Relaxed structures: Au(111) on HfSiO4(100) (zircon structure)

The metal film is strained to fit the substrate, and the learned potential PET-MAD placed it. DFT then relaxed the substrate's upper half and the film's two nearest planes, with the rest of the film rigid.

The substrate's slab alone (18 Hf, 72 O and 18 Si atoms), relaxed in r2SCAN+rVV10:
108
Lattice="5.9641 0 0 0 19.6997 0 0 0 29.5402" pbc="T T F"
O 2.48 1.641 5.5
O 3.483 4.925 5.5
O 2.48 8.208 5.5
O 3.483 11.491 5.5
O 2.48 14.775 5.5
O 3.483 18.058 5.5
O 4.838 0.458 6.553
Si 3.689 1.641 6.557
O 4.838 2.825 6.553
O 1.126 3.742 6.553
Si 2.274 4.925 6.557
O 1.126 6.108 6.553
O 4.838 7.025 6.553
Si 3.689 8.208 6.557
O 4.838 9.391 6.553
O 1.126 10.308 6.553
Si 2.274 11.491 6.557
O 1.126 12.674 6.553
O 4.838 13.592 6.553
Si 3.689 14.775 6.557
O 4.838 15.958 6.553
O 1.126 16.875 6.553
Si 2.274 18.058 6.557
O 1.126 19.241 6.553
Hf 0.808 1.641 6.723
Hf 5.156 4.925 6.723
Hf 0.808 8.208 6.723
Hf 5.156 11.491 6.723
Hf 0.808 14.775 6.723
Hf 5.156 18.058 6.723
O 2.705 1.641 7.901
O 3.259 4.925 7.901
O 2.705 8.208 7.901
O 3.259 11.492 7.901
O 2.705 14.775 7.901
O 3.259 18.058 7.901
O 0.346 1.642 8.747
O 5.618 4.925 8.747
O 0.346 8.208 8.747
O 5.618 11.492 8.747
O 0.346 14.775 8.747
O 5.618 18.058 8.747
O 4.144 0.427 9.956
Hf 2.237 1.642 9.956
Si 5.219 1.642 9.956
O 4.144 2.856 9.956
O 1.82 3.711 9.956
Si 0.746 4.925 9.956
Hf 3.728 4.925 9.956
O 1.82 6.139 9.956
O 4.144 6.994 9.956
Hf 2.237 8.208 9.956
Si 5.219 8.208 9.956
O 4.144 9.423 9.956
O 1.82 10.277 9.956
Si 0.746 11.492 9.956
Hf 3.728 11.492 9.956
O 1.82 12.706 9.956
O 4.144 13.561 9.956
Hf 2.237 14.775 9.956
Si 5.219 14.775 9.956
O 4.144 15.989 9.956
O 1.82 16.844 9.956
Si 0.746 18.058 9.956
Hf 3.728 18.058 9.956
O 1.82 19.273 9.956
O 0.347 1.642 11.165
O 5.617 4.925 11.165
O 0.347 8.208 11.165
O 5.617 11.492 11.165
O 0.347 14.775 11.165
O 5.617 18.058 11.165
O 2.705 1.642 12.011
O 3.259 4.925 12.011
O 2.705 8.208 12.011
O 3.259 11.492 12.011
O 2.705 14.775 12.011
O 3.259 18.058 12.011
Hf 0.808 1.642 13.189
Hf 5.156 4.925 13.189
Hf 0.808 8.208 13.189
Hf 5.156 11.492 13.189
Hf 0.808 14.775 13.189
Hf 5.156 18.058 13.189
O 4.838 0.459 13.359
Si 3.689 1.642 13.354
O 4.838 2.825 13.358
O 1.125 3.742 13.358
Si 2.274 4.925 13.354
O 1.126 6.108 13.358
O 4.838 7.025 13.359
Si 3.689 8.208 13.354
O 4.838 9.391 13.358
O 1.125 10.308 13.358
Si 2.274 11.492 13.354
O 1.126 12.675 13.358
O 4.838 13.592 13.359
Si 3.689 14.775 13.354
O 4.838 15.958 13.358
O 1.125 16.875 13.358
Si 2.274 18.058 13.354
O 1.126 19.241 13.358
O 2.48 1.642 14.411
O 3.483 4.925 14.411
O 2.48 8.208 14.411
O 3.483 11.491 14.411
O 2.48 14.775 14.411
O 3.483 18.058 14.411

The strained film alone (64 Au atoms), relaxed in r2SCAN+rVV10:
64
Lattice="5.9641 0 0 0 19.6997 0 0 0 29.5402" pbc="T T F"
Au 1.366 1.904 16.606
Au 4.348 1.904 16.606
Au 2.857 4.367 16.606
Au 5.839 4.367 16.606
Au 1.366 6.829 16.606
Au 4.348 6.829 16.606
Au 2.857 9.292 16.606
Au 5.839 9.292 16.606
Au 1.366 11.754 16.606
Au 4.348 11.754 16.606
Au 2.857 14.217 16.606
Au 5.839 14.217 16.606
Au 1.366 16.679 16.606
Au 4.348 16.679 16.606
Au 2.857 19.142 16.606
Au 5.839 19.142 16.606
Au 1.366 0.218 18.981
Au 4.348 0.218 18.981
Au 2.857 2.681 18.981
Au 5.839 2.681 18.981
Au 1.366 5.143 18.981
Au 4.348 5.143 18.981
Au 2.857 7.606 18.981
Au 5.839 7.606 18.981
Au 1.366 10.068 18.981
Au 4.348 10.068 18.981
Au 2.857 12.531 18.981
Au 5.839 12.531 18.981
Au 1.366 14.993 18.981
Au 4.348 14.993 18.981
Au 2.857 17.456 18.981
Au 5.839 17.456 18.981
Au 2.861 0.998 21.32
Au 5.843 0.998 21.32
Au 1.37 3.46 21.32
Au 4.352 3.46 21.32
Au 2.861 5.923 21.32
Au 5.843 5.923 21.32
Au 1.37 8.385 21.32
Au 4.352 8.385 21.32
Au 2.861 10.848 21.32
Au 5.843 10.848 21.32
Au 1.37 13.31 21.32
Au 4.352 13.31 21.32
Au 2.861 15.773 21.32
Au 5.843 15.773 21.32
Au 1.37 18.235 21.32
Au 4.352 18.235 21.32
Au 1.37 1.819 23.687
Au 4.352 1.819 23.687
Au 2.861 4.281 23.687
Au 5.843 4.281 23.687
Au 1.37 6.744 23.687
Au 4.352 6.744 23.687
Au 2.861 9.206 23.687
Au 5.843 9.206 23.687
Au 1.37 11.669 23.687
Au 4.352 11.669 23.687
Au 2.861 14.131 23.687
Au 5.843 14.131 23.687
Au 1.37 16.594 23.687
Au 4.352 16.594 23.687
Au 2.861 19.056 23.687
Au 5.843 19.056 23.687
